Relaxed structures from a DFT study of H2S adsorbed on bare IrO2(110)

They can include metastable forms and reference structures, such as a clean host or a free molecule. Learned potentials proposed many of the starting structures, and made any amorphous part.

A slab (H2Ir36O72S), relaxed in rev-vdW-DF2 with the first 36 atoms held:
111
Lattice="11.4679 0 0 -4.4021 10.5894 0 0 0 26.1664" pbc="T T F"
O 0 0 5.032
O 8.823 1.765 5.032
O 6.178 3.529 5.032
O 3.533 5.295 5.032
O 0.888 7.06 5.032
O -1.757 8.824 5.032
O 2.413 0.752 6.25
Ir 4.411 0.883 6.25
Ir 10.146 0.883 6.25
O 6.41 1.012 6.25
O -0.232 2.517 6.25
Ir 1.766 2.648 6.25
Ir 7.501 2.648 6.25
O 3.765 2.778 6.25
O 8.592 4.282 6.25
Ir -0.879 4.412 6.25
Ir 4.855 4.412 6.25
O 1.12 4.542 6.25
O 5.946 6.046 6.25
Ir 2.21 6.177 6.25
Ir 7.944 6.177 6.25
O -1.526 6.307 6.25
O 3.301 7.812 6.25
Ir -0.435 7.941 6.25
Ir 5.3 7.941 6.25
O 7.297 8.072 6.25
O 0.656 9.577 6.25
Ir -3.08 9.707 6.25
Ir 2.655 9.707 6.25
O 4.653 9.837 6.25
O 0 0 7.467
O 8.823 1.765 7.467
O 6.178 3.529 7.467
O 3.533 5.295 7.467
O 0.888 7.06 7.467
O -1.757 8.824 7.467
O 4.252 0.644 8.192
O 1.608 2.405 8.19
O -1.023 4.208 8.195
O 7.777 5.926 8.189
O 5.167 7.731 8.195
O 2.492 9.47 8.189
O 6.773 1.557 9.325
O 4.128 3.321 9.325
O 1.484 5.086 9.331
O -1.171 6.853 9.338
O 7.666 8.607 9.337
O 5.016 10.382 9.329
Ir 3.037 1.685 9.41
Ir 8.77 1.685 9.428
Ir 0.393 3.448 9.405
Ir 6.124 3.449 9.428
Ir 3.479 5.214 9.429
Ir 9.204 5.222 9.412
Ir 0.832 6.981 9.43
Ir 6.578 6.972 9.411
Ir -1.809 8.745 9.443
Ir 3.922 8.746 9.404
Ir 1.278 10.511 9.409
Ir 7.015 10.506 9.429
O 1.947 0.048 9.532
O -0.699 1.813 9.519
O 8.123 3.576 9.505
O 5.473 5.342 9.506
O 2.832 7.11 9.52
O 0.186 8.876 9.533
O 4.463 0.958 10.636
O 1.813 2.719 10.63
O -0.83 4.481 10.622
O 7.901 6.115 10.644
O 5.344 8.015 10.62
O 2.703 9.778 10.628
O 8.707 1.599 11.394
O 6.065 3.361 11.395
O 3.427 5.124 11.397
O 0.789 6.887 11.397
O -1.865 8.657 11.425
O 6.947 10.427 11.395
Ir -0.999 4.219 12.541
Ir 5.173 7.752 12.541
Ir 4.286 0.691 12.569
Ir 10.009 0.698 12.636
O -0.35 2.337 12.637
Ir 1.645 2.454 12.559
Ir 7.376 2.465 12.634
O 8.483 4.097 12.596
Ir 4.736 4.224 12.639
O 5.818 5.875 12.635
Ir 2.096 5.979 12.64
O 3.185 7.633 12.642
Ir -0.517 7.734 12.635
Ir -3.237 9.546 12.631
Ir 2.528 9.519 12.558
O 2.293 0.574 12.666
O 6.286 0.825 12.692
O 3.641 2.588 12.693
O 0.994 4.347 12.699
Ir 7.831 6 12.675
O -1.621 6.113 12.678
O 7.163 7.898 12.661
O 0.542 9.397 12.665
O 4.525 9.643 12.691
O 8.704 1.59 13.805
O 6.057 3.343 13.806
O 3.423 5.12 13.811
O 0.797 6.883 13.813
O 6.938 10.429 13.808
O -1.853 8.68 13.92
H -2.287 8.045 14.541
S 7.927 5.985 14.967
H 6.638 6.321 15.249

A slab (H2Ir36O72S), relaxed in vdW-DF2 with the first 36 atoms held:
111
Lattice="11.7722 0 0 -4.5189 10.8703 0 0 0 26.8606" pbc="T T F"
O 0 0 5.165
O 9.057 1.812 5.165
O 6.342 3.623 5.165
O 3.626 5.435 5.165
O 0.911 7.247 5.165
O -1.804 9.058 5.165
O 2.477 0.772 6.416
Ir 4.528 0.906 6.416
Ir 10.415 0.906 6.416
O 6.58 1.039 6.416
O -0.238 2.584 6.416
Ir 1.813 2.718 6.416
Ir 7.7 2.718 6.416
O 3.865 2.851 6.416
O 8.82 4.396 6.416
Ir -0.902 4.529 6.416
Ir 4.984 4.529 6.416
O 1.15 4.662 6.416
O 6.104 6.207 6.416
Ir 2.269 6.341 6.416
Ir 8.155 6.341 6.416
O -1.566 6.474 6.416
O 3.389 8.019 6.416
Ir -0.446 8.152 6.416
Ir 5.44 8.152 6.416
O 7.491 8.287 6.416
O 0.674 9.831 6.416
Ir -3.161 9.964 6.416
Ir 2.725 9.964 6.416
O 4.776 10.098 6.416
O 0 0 7.665
O 9.057 1.812 7.665
O 6.342 3.623 7.665
O 3.626 5.435 7.665
O 0.911 7.247 7.665
O -1.804 9.058 7.665
O 4.39 0.698 8.416
O 1.675 2.506 8.414
O -1.026 4.356 8.419
O 8.01 6.123 8.415
O 5.327 7.971 8.419
O 2.584 9.758 8.413
O 6.962 1.613 9.596
O 4.247 3.424 9.597
O 1.533 5.236 9.602
O -1.192 7.051 9.612
O 7.88 8.851 9.611
O 5.158 10.672 9.6
Ir 3.129 1.746 9.669
Ir 9.014 1.746 9.683
Ir 0.414 3.557 9.663
Ir 6.298 3.557 9.683
O 8.35 3.69 9.746
Ir 3.583 5.369 9.684
Ir 9.458 5.381 9.673
O 5.632 5.502 9.748
Ir 0.865 7.183 9.685
Ir 6.767 7.173 9.672
Ir -1.846 8.994 9.701
Ir 4.037 8.994 9.662
Ir 1.324 10.807 9.668
Ir 7.212 10.801 9.683
O 2.011 0.068 9.773
O -0.706 1.88 9.759
O 2.919 7.316 9.761
O 0.204 9.13 9.773
O 4.578 0.978 10.932
O 1.858 2.786 10.925
O -0.857 4.593 10.918
O 8.123 6.295 10.94
O 5.482 8.219 10.916
O 2.772 10.032 10.923
O 8.961 1.677 11.703
O 6.248 3.485 11.704
O 3.542 5.295 11.707
O 0.833 7.105 11.708
O -1.889 8.925 11.741
O 7.154 10.74 11.705
Ir 4.428 0.752 12.921
Ir 1.717 2.566 12.91
O 8.737 4.247 12.95
Ir -0.996 4.377 12.892
Ir 5.34 8.003 12.892
Ir 2.626 9.816 12.909
O 2.379 0.635 13.022
Ir 10.303 0.763 12.989
O -0.332 2.445 12.995
Ir 7.6 2.574 12.985
Ir 4.89 4.379 12.99
O 5.997 6.074 12.995
Ir 2.183 6.182 12.994
Ir 8.066 6.201 13.037
O -1.632 6.319 13.045
O 3.3 7.878 13
Ir -0.495 7.98 12.988
O 7.381 8.153 13.023
O 0.589 9.687 13.021
Ir -3.298 9.848 12.983
O 4.674 9.945 13.048
O 6.481 0.89 13.052
O 3.766 2.699 13.053
O 1.05 4.508 13.058
O 8.965 1.678 14.179
O 6.248 3.478 14.181
O 3.543 5.298 14.187
O 0.851 7.109 14.189
O 7.149 10.753 14.183
O -1.855 8.983 14.308
H -2.263 8.386 14.969
S 8.148 6.156 15.381
H 6.848 6.424 15.658

A slab (H2Ir36O72S), relaxed in RPBE with the first 36 atoms held:
111
Lattice="11.5876 0 0 -4.448 10.6999 0 0 0 26.4394" pbc="T T F"
O 0 0 5.085
O 8.915 1.784 5.085
O 6.243 3.566 5.085
O 3.569 5.35 5.085
O 0.897 7.134 5.085
O -1.776 8.916 5.085
O 2.438 0.76 6.315
Ir 4.457 0.892 6.315
Ir 10.251 0.892 6.315
O 6.477 1.023 6.315
O -0.234 2.543 6.315
Ir 1.785 2.675 6.315
Ir 7.579 2.675 6.315
O 3.804 2.807 6.315
O 8.681 4.327 6.315
Ir -0.888 4.458 6.315
Ir 4.905 4.458 6.315
O 1.132 4.589 6.315
O 6.008 6.109 6.315
Ir 2.233 6.242 6.315
Ir 8.027 6.242 6.315
O -1.542 6.373 6.315
O 3.335 7.893 6.315
Ir -0.439 8.024 6.315
Ir 5.355 8.024 6.315
O 7.373 8.157 6.315
O 0.663 9.677 6.315
Ir -3.112 9.808 6.315
Ir 2.683 9.808 6.315
O 4.701 9.939 6.315
O 0 0 7.544
O 8.915 1.784 7.544
O 6.243 3.566 7.544
O 3.569 5.35 7.544
O 0.897 7.134 7.544
O -1.776 8.916 7.544
O 4.343 0.72 8.279
O 1.669 2.498 8.276
O -0.983 4.33 8.282
O 7.903 6.054 8.28
O 5.272 7.886 8.282
O 2.564 9.636 8.276
O 6.87 1.612 9.469
Ir 3.095 1.742 9.513
Ir 8.888 1.743 9.535
O 4.197 3.396 9.469
Ir 0.423 3.525 9.508
Ir 6.214 3.525 9.535
O 1.525 5.179 9.474
Ir 3.542 5.309 9.536
Ir 9.323 5.32 9.521
O -1.157 6.966 9.484
Ir 0.867 7.094 9.536
Ir 6.678 7.083 9.52
O 7.774 8.737 9.483
Ir 3.99 8.876 9.507
O 5.094 10.53 9.472
Ir 1.319 10.661 9.513
Ir 7.115 10.656 9.535
O 1.994 0.089 9.6
O -0.68 1.873 9.586
O 8.233 3.655 9.578
O 5.559 5.438 9.579
O 2.888 7.224 9.587
Ir -1.801 8.877 9.552
O 0.215 9.009 9.6
O 1.836 2.753 10.75
O -0.837 4.532 10.745
O 5.403 8.101 10.742
O 2.736 9.886 10.748
O 4.515 0.977 10.757
O 8.006 6.213 10.772
O 8.854 1.7 11.529
O 6.183 3.479 11.531
O 3.518 5.261 11.533
O 0.854 7.044 11.533
O 7.075 10.622 11.53
O -1.828 8.833 11.566
Ir 4.391 0.789 12.711
Ir 1.721 2.573 12.7
Ir -0.951 4.357 12.685
Ir 5.29 7.924 12.685
Ir 2.617 9.709 12.699
O 2.376 0.674 12.833
Ir 10.173 0.798 12.791
O 6.409 0.919 12.848
O -0.295 2.456 12.807
Ir 7.512 2.58 12.789
O 3.735 2.701 12.849
O 8.633 4.231 12.781
Ir 4.845 4.358 12.794
O 5.938 6.029 12.819
Ir 2.18 6.133 12.794
O -1.574 6.266 12.84
O 3.283 7.804 12.812
Ir -0.458 7.903 12.791
O 7.295 8.073 12.825
O 0.611 9.585 12.831
Ir -3.215 9.739 12.787
O 4.632 9.832 12.846
O 1.061 4.482 12.854
Ir 7.972 6.154 12.852
O 8.851 1.69 13.965
O 6.174 3.459 13.965
O 3.512 5.255 13.971
O 0.869 7.045 13.972
O 7.068 10.632 13.968
O -1.805 8.872 14.094
H -2.243 8.227 14.698
S 8.097 6.167 15.163
H 6.822 6.519 15.471
